Relaxed structures: TaWCo4

Films of TaWCo4 with (10-10) faces were cut to different thicknesses. Each has the bulk's composition, and bare surfaces. The in-plane lattice was held at the bulk's, and all atoms relaxed.

TaWCo4 (P-3m1), relaxed in PBEsol (VASP):
{"group": "P-3m1", "cell": {"a": 4.652, "c": 7.607}, "sites": [["Co", "1a", 0, 0, 0], ["Co", "1b", 0, 0, 0.5], ["Co", "6i", 0.168, 0.3359, 0.7484], ["Ta", "2d", "1/3", "2/3", 0.075], ["W", "2d", "1/3", "2/3", 0.4428]]}

The (10-10) surface of TaWCo4 (P-3m1), 4.0 Å film, spin-polarized, relaxed in PBEsol (VASP):
12
Lattice="4.6522 0 0 0 7.6073 0 0 0 15.7071" pbc="T T F"
Co 2.326 1.902 6.491
Ta 0 0.429 6.637
W 0 3.283 6.776
Co 1.138 5.705 7.226
Co 3.514 5.705 7.226
Co 2.326 0 7.854
Co 2.326 3.804 7.854
Co 1.138 1.903 8.481
Co 3.514 1.903 8.481
W 0 4.325 8.931
Ta 0 7.178 9.07
Co 2.326 5.705 9.216

The (10-10) surface of TaWCo4 (P-3m1), 8.1 Å film, relaxed in PBEsol (VASP):
24
Lattice="4.6522 0 0 0 7.6073 0 0 0 19.7362" pbc="T T F"
Co 2.326 1.981 6.437
Ta 0 0.558 6.63
W 0 3.359 6.842
Co 1.099 5.72 7.26
Co 3.553 5.72 7.26
Co 2.326 0.015 7.715
Co 2.326 3.85 7.818
Co 1.169 1.902 8.472
Co 3.483 1.902 8.472
Co 2.326 5.778 9.223
Ta 0 7.06 9.2
W 0 4.229 9.313
W 2.326 3.378 10.424
Ta 2.326 0.547 10.536
Co 0 1.829 10.513
Co 1.157 5.705 11.265
Co 3.495 5.705 11.265
Co 0 3.758 11.919
Co 0 7.592 12.021
Co 1.227 1.887 12.476
Co 3.425 1.887 12.476
W 2.326 4.248 12.894
Ta 2.326 7.049 13.106
Co 0 5.626 13.3

The (10-10) surface of TaWCo4 (P-3m1), 12.1 Å film, relaxed in PBEsol (VASP):
36
Lattice="4.6522 0 0 0 7.6073 0 0 0 23.7654" pbc="T T F"
Co 2.326 1.974 6.439
Ta 0 0.567 6.656
W 0 3.379 6.844
Co 1.104 5.721 7.232
Co 3.548 5.721 7.232
Co 2.326 0.012 7.731
Co 2.326 3.844 7.811
Co 1.172 1.91 8.473
Co 3.48 1.91 8.473
Co 2.326 5.743 9.189
Ta 0 7.043 9.217
W 0 4.219 9.306
Ta 2.326 0.552 10.539
Co 0 1.895 10.494
W 2.326 3.37 10.551
Co 1.18 5.703 11.223
Co 3.472 5.703 11.223
Co 0 0 11.883
Co 0 3.804 11.883
Co 1.18 1.904 12.542
Co 3.472 1.904 12.542
W 2.326 4.237 13.215
Ta 2.326 7.055 13.227
Co 0 5.713 13.272
Ta 0 0.564 14.549
W 0 3.388 14.46
Co 2.326 1.864 14.576
Co 1.172 5.697 15.292
Co 3.48 5.697 15.292
Co 2.326 3.763 15.954
Co 2.326 7.595 16.034
Co 1.104 1.886 16.534
Co 3.548 1.886 16.534
W 0 4.228 16.922
Ta 0 7.04 17.109
Co 2.326 5.634 17.326
